Relaxed structures from a DFT study of interstitial H in amorphous InGaZnO4 of low density (5.53 g/cm³)

They can include metastable forms and reference structures, such as a clean host or a free molecule. Learned potentials proposed many of the starting structures, and made any amorphous part.

A periodic cell (Ga24HIn24O96Zn24, charge -1), relaxed in r2SCAN:
169
Lattice="13.19 0 0 0 13.19 0 0 0 13.19" pbc="T T T"
O 1.665 3.667 0.009
In 8.024 4.78 0.137
Zn 8.383 7.718 0.08
O 5.97 11.173 0.053
O 11.319 11.691 0.329
O 5.576 0.959 0.366
In 11.388 4.713 0.363
Zn 12.697 7.789 0.41
Ga 3.164 7.225 0.465
O 0.337 0.741 0.562
O 9.771 8.884 0.644
Ga 5.81 9.444 0.562
Zn 9.409 12.558 0.6
O 9.917 1.252 0.695
O 4.434 3.838 0.656
O 4.635 8.075 1.143
O 7.422 3.03 1.236
Zn 11.747 1.185 1.453
O 7.661 6.446 1.498
O 0.678 11.177 1.608
O 9.768 4.691 1.697
Zn 1.412 4.46 1.758
O 2.373 6.253 1.795
O 3.333 12.583 1.793
O 12.746 4.727 2.013
Ga 12.068 11.288 1.963
Zn 1.462 12.997 1.975
O 8.797 11.56 2.099
In 6.464 1.297 2.185
O 13.097 7.84 2.246
O 6.751 9.2 2.241
In 9.193 2.706 2.402
Ga 4.223 3.867 2.463
In 9.064 9.557 2.517
In 5.983 7.115 2.614
O 11.6 12.815 2.935
O 11.24 2.439 2.964
O 2.54 3.614 3.079
O 5.201 5.26 3.139
Ga 1.384 7.12 3.084
O 11.181 10.164 3.118
O 6.075 12.666 3.182
O 8.213 1.153 3.328
Ga 4.277 12.356 3.342
O 5.383 2.674 3.366
In 9.139 5.933 3.35
O 0.877 0.833 3.525
Ga 11.978 4.059 3.535
O 9.791 7.871 3.477
Zn 11.699 8.301 3.524
Ga 6.075 9.943 3.855
In 8.097 12.385 3.868
Zn 12.234 1.077 4.098
O 8.372 3.955 4.095
O 4.41 10.677 4.052
Ga 6.547 4.439 4.213
O 2.243 8.33 4.188
O 7.194 6.328 4.323
O 3.657 0.508 4.415
O 10.93 5.269 4.396
O 0.952 5.912 4.499
O 7.705 10.381 4.534
Zn 11.09 11.59 4.507
O 5.42 8.324 4.558
Zn 1.646 4.104 4.715
Ga 1.96 0.924 4.931
O 13.02 3.323 4.941
Zn 3.628 9.213 5.167
In 4.729 2.08 5.309
O 12.522 8.046 5.306
O 9.439 12.068 5.506
Zn 12.158 6.122 5.617
Zn 1.285 7.556 5.636
Ga 6.518 7.371 5.74
O 2.484 2.581 5.849
O 5.853 3.744 5.772
O 11.648 1.1 5.912
O 12.143 11.015 5.96
Zn 9.037 3.734 6.09
O 1.651 12.933 6.302
Ga 12.235 2.748 6.541
O 7.935 8.253 6.516
In 8.342 10.421 6.716
O 8.15 5.316 6.835
O 8.716 1.963 6.934
O 5.415 6.577 6.942
In 11.88 9.137 6.911
In 9.998 0.3 6.97
O 4.824 0.873 6.95
O 10.817 3.745 7.126
O 10.756 6.769 7.112
O 3.443 9.588 7.087
Zn 6.291 4.874 7.296
In 0.021 12.079 7.337
O 13.091 5.345 7.364
Ga 8.911 6.904 7.369
O 6.556 11.176 7.376
O 1.382 7.594 7.488
Ga 2 2.859 7.663
In 3.192 12.997 7.715
O 10.05 9.581 7.757
O 0.254 2.331 7.917
Ga 11.372 5.257 8.03
O 0.288 10.041 8.132
O 2.448 4.525 8.152
Ga 2.036 9.164 8.175
Zn 5.109 10.222 8.222
Ga 1.353 5.997 8.414
O 8.915 12.331 8.38
O 11.644 13.079 8.407
Zn 5.19 1.973 8.487
Zn 4.943 7.316 8.662
O 3.083 1.782 8.778
O 5.496 3.869 8.814
In 8.225 2.2 8.928
Zn 6.962 12.388 8.867
O 3.93 11.6 8.998
O 1.322 12.709 9
O 8.915 7.261 9.181
O 6.581 1.039 9.343
O 3.203 6.693 9.397
O 5.786 8.865 9.357
O 8.256 4.167 9.518
Zn 3.875 4.833 9.493
Ga 10 8.848 9.481
In 13.049 0.966 9.576
O 11.23 5.233 9.849
O 11.733 8.123 9.812
O 5.971 6.24 10.037
O 1.937 9.135 10.055
In 10.125 12.513 10.109
Ga 6.611 4.574 10.219
O 0.797 6.37 10.218
O 9.482 1.345 10.272
In 13.008 9.804 10.312
O 11.111 10.673 10.318
H 6.673 11.492 10.318
In 7.243 7.862 10.527
Ga 2.911 1.844 10.645
Zn 9.419 5.317 10.597
In 2.622 11.69 10.582
Ga 12.211 6.551 10.68
Ga 2.288 7.367 10.904
O 8.9 9.292 10.87
O 1.083 1.989 10.951
O 3.672 3.484 10.978
O 11.761 0.522 11.193
O 3.427 0.313 11.446
O 0.692 11.438 11.443
Zn 7.332 10.882 11.708
O 6.625 3.986 11.917
O 8.357 6.379 11.857
In 10.328 2.064 11.97
O 9.058 11.845 11.995
O 9.773 4.071 12.216
O 3.282 6.128 12.159
In 10.412 10.104 12.289
O 6.901 8.803 12.449
O 12.564 9.309 12.443
O 3.211 10.88 12.446
Ga 3.257 4.329 12.544
O 12.041 6.366 12.499
Zn 12.695 12.597 12.451
Ga 0.587 2.285 12.703
O 1.902 8.183 12.683
Zn 5.838 2.681 12.932
O 12.07 2.842 12.947
In 1.352 10.194 13.101
In 4.377 12.514 13.141

A periodic cell (Ga24HIn24O96Zn24, charge -1), relaxed in HSE06:
169
Lattice="13.19 0 0 0 13.19 0 0 0 13.19" pbc="T T T"
O 1.665 3.662 0.026
In 8.024 4.762 0.142
Zn 8.495 7.691 0.053
O 5.932 11.133 0.051
O 5.649 0.909 0.34
O 11.33 11.666 0.33
In 11.393 4.705 0.37
Ga 3.193 7.225 0.453
Zn 12.09 7.942 0.528
O 0.332 0.742 0.56
O 10.012 8.777 0.618
Ga 5.866 9.405 0.563
Zn 9.438 12.543 0.603
O 9.936 1.233 0.696
O 4.421 3.75 0.657
O 4.71 8.021 1.117
O 7.434 3.024 1.248
Zn 11.755 1.184 1.463
O 7.718 6.447 1.487
O 0.685 11.162 1.585
Zn 1.421 4.531 1.743
O 9.78 4.672 1.709
O 2.32 6.343 1.786
O 3.354 12.639 1.804
O 12.742 4.712 2.008
Ga 12.088 11.286 1.966
Zn 1.467 12.987 1.967
O 8.79 11.498 2.073
In 6.474 1.286 2.175
O 12.958 7.865 2.24
O 6.803 9.173 2.239
In 9.198 2.697 2.409
Ga 4.238 3.825 2.461
In 9.114 9.523 2.458
In 6.024 7.082 2.588
O 11.624 12.817 2.928
O 11.243 2.448 2.965
Ga 1.281 7.187 3.046
O 2.548 3.678 3.072
O 5.265 5.213 3.073
O 11.172 10.183 3.126
O 6.082 12.674 3.186
O 8.241 1.101 3.267
In 9.141 5.915 3.341
Ga 4.29 12.355 3.344
O 5.36 2.613 3.362
O 0.896 0.816 3.542
Ga 11.975 4.075 3.534
O 9.769 7.864 3.452
Zn 11.67 8.327 3.608
Ga 6.076 9.902 3.835
In 8.089 12.349 3.838
O 4.418 10.652 3.989
Zn 12.254 1.1 4.092
O 8.37 3.934 4.098
Ga 6.562 4.431 4.213
O 2.145 8.374 4.18
O 7.196 6.312 4.314
O 10.917 5.277 4.387
O 3.666 0.467 4.46
O 0.898 5.939 4.455
O 5.404 8.291 4.516
Zn 11.08 11.629 4.498
O 7.664 10.39 4.554
Zn 1.625 4.133 4.692
Ga 1.974 0.917 4.946
O 13.009 3.338 4.946
Zn 3.584 9.225 5.116
In 4.721 2.065 5.31
O 12.472 8.062 5.378
O 9.417 12.065 5.492
Zn 1.248 7.515 5.632
O 5.808 3.748 5.741
Zn 12.073 6.141 5.668
Ga 6.491 7.358 5.72
O 2.48 2.587 5.843
O 11.627 1.114 5.894
O 12.148 11.101 5.962
Zn 9.034 3.722 6.123
O 1.665 12.953 6.334
Ga 12.229 2.743 6.542
O 7.919 8.225 6.485
In 8.315 10.38 6.683
O 8.094 5.28 6.832
In 9.997 0.293 6.95
O 5.404 6.596 6.948
In 11.885 9.256 6.902
O 4.814 0.895 6.966
O 8.731 1.955 6.965
O 10.691 6.696 7.13
O 3.448 9.61 7.052
O 10.827 3.737 7.151
Zn 6.228 4.867 7.279
O 13.07 5.389 7.396
Ga 8.861 6.859 7.353
O 6.586 11.155 7.412
In 0.039 12.122 7.355
O 1.451 7.583 7.475
Ga 1.999 2.869 7.656
O 10.04 9.577 7.732
In 3.2 13.015 7.738
O 0.256 2.341 7.911
Ga 11.365 5.243 8.073
Ga 2.05 9.179 8.141
O 0.3 10.068 8.098
O 2.415 4.532 8.175
Zn 5.109 10.223 8.246
Ga 1.337 6.017 8.438
O 8.945 12.379 8.395
O 11.662 13.127 8.391
Zn 5.2 1.986 8.504
Zn 4.967 7.31 8.699
O 3.077 1.796 8.778
O 5.486 3.888 8.833
Zn 7 12.397 8.87
In 8.25 2.177 8.954
O 3.894 11.594 8.999
O 1.321 12.74 9.018
O 8.868 7.267 9.146
O 6.595 1.048 9.341
O 3.222 6.689 9.431
Ga 10.004 8.773 9.429
O 5.798 8.87 9.393
O 8.26 4.138 9.537
Zn 3.843 4.816 9.517
In 13.058 0.992 9.579
O 11.745 8.132 9.795
O 11.242 5.256 9.887
O 1.925 9.149 10.007
O 6.016 6.255 10.057
In 10.163 12.539 10.092
Ga 6.622 4.581 10.226
O 0.795 6.405 10.245
O 9.48 1.338 10.317
In 13.022 9.808 10.287
O 11.167 10.737 10.303
H 6.67 11.478 10.318
In 7.271 7.874 10.543
Ga 2.904 1.841 10.643
Zn 9.439 5.247 10.639
In 2.619 11.708 10.601
Ga 12.213 6.586 10.727
Ga 2.31 7.394 10.904
O 9.001 9.233 10.871
O 1.085 1.991 10.964
O 3.67 3.467 10.99
O 11.78 0.537 11.189
O 3.447 0.322 11.439
O 0.694 11.421 11.434
Zn 7.309 10.947 11.747
O 6.625 3.987 11.925
O 8.378 6.352 11.857
In 10.344 2.051 11.992
O 9.07 11.823 11.997
O 3.285 6.087 12.188
In 10.439 10.129 12.219
O 9.764 4.032 12.253
O 12.58 9.292 12.413
Zn 12.705 12.586 12.439
O 11.899 6.409 12.525
O 7.029 8.827 12.481
O 3.168 10.943 12.47
Ga 3.26 4.302 12.559
O 2.089 8.26 12.602
Ga 0.589 2.289 12.713
Zn 5.852 2.653 12.922
O 12.076 2.857 12.93
In 1.329 10.15 13.077
In 4.372 12.517 13.153
